Relaxed crystal structures

Ag3CdSi2AsSe5 (P1), no spin, relaxed in r2SCAN+rVV10:
{"group": "P1", "cell": {"a": 7.08, "b": 7.1, "c": 6.682, "alpha": 90.32, "beta": 90.17, "gamma": 61.32}, "sites": [["Ag", "1a", 0.0088, 0.2782, 0], ["Ag", "1a", 0.7083, 0.9752, -0.0054], ["Ag", "1a", 1.0258, 0.6454, 0.5171], ["Cd", "1a", 0.3392, -0.0308, 0.518], ["Si", "1a", 0.6764, 0.3046, 0.4999], ["Si", "1a", 0.3653, 0.6121, 0.968], ["As", "1a", 0.6661, 0.3179, 0.8471], ["Se", "1a", 0.3865, 0.5978, 0.3374], ["Se", "1a", 0.9828, 0.3059, 0.3927], ["Se", "1a", 0.6815, -0.0031, 0.3894], ["Se", "1a", 0.0528, 0.6168, 0.9061], ["Se", "1a", 0.365, 0.9276, 0.9089]]}

Ag3CdSbSi2Se5 (P1), no spin, relaxed in r2SCAN+rVV10:
{"group": "P1", "cell": {"a": 7.148, "b": 7.167, "c": 6.847, "alpha": 89.4, "beta": 90.99, "gamma": 61.48}, "sites": [["Ag", "1a", 0.0088, 0.2782, 0], ["Ag", "1a", 0.6778, 0.9416, 0.0026], ["Ag", "1a", 0.0084, 0.6258, 0.504], ["Cd", "1a", 0.318, 0.9564, 0.5095], ["Si", "1a", 0.654, 0.2918, 0.4783], ["Si", "1a", 0.3316, 0.6131, 0.9651], ["Sb", "1a", 0.6561, 0.2937, 0.8484], ["Se", "1a", 0.3593, 0.5919, 0.3254], ["Se", "1a", 0.9611, 0.2927, 0.3809], ["Se", "1a", 0.6577, 0.9831, 0.3832], ["Se", "1a", 0.0244, 0.6172, 0.8871], ["Se", "1a", 0.3343, 0.9229, 0.894]]}
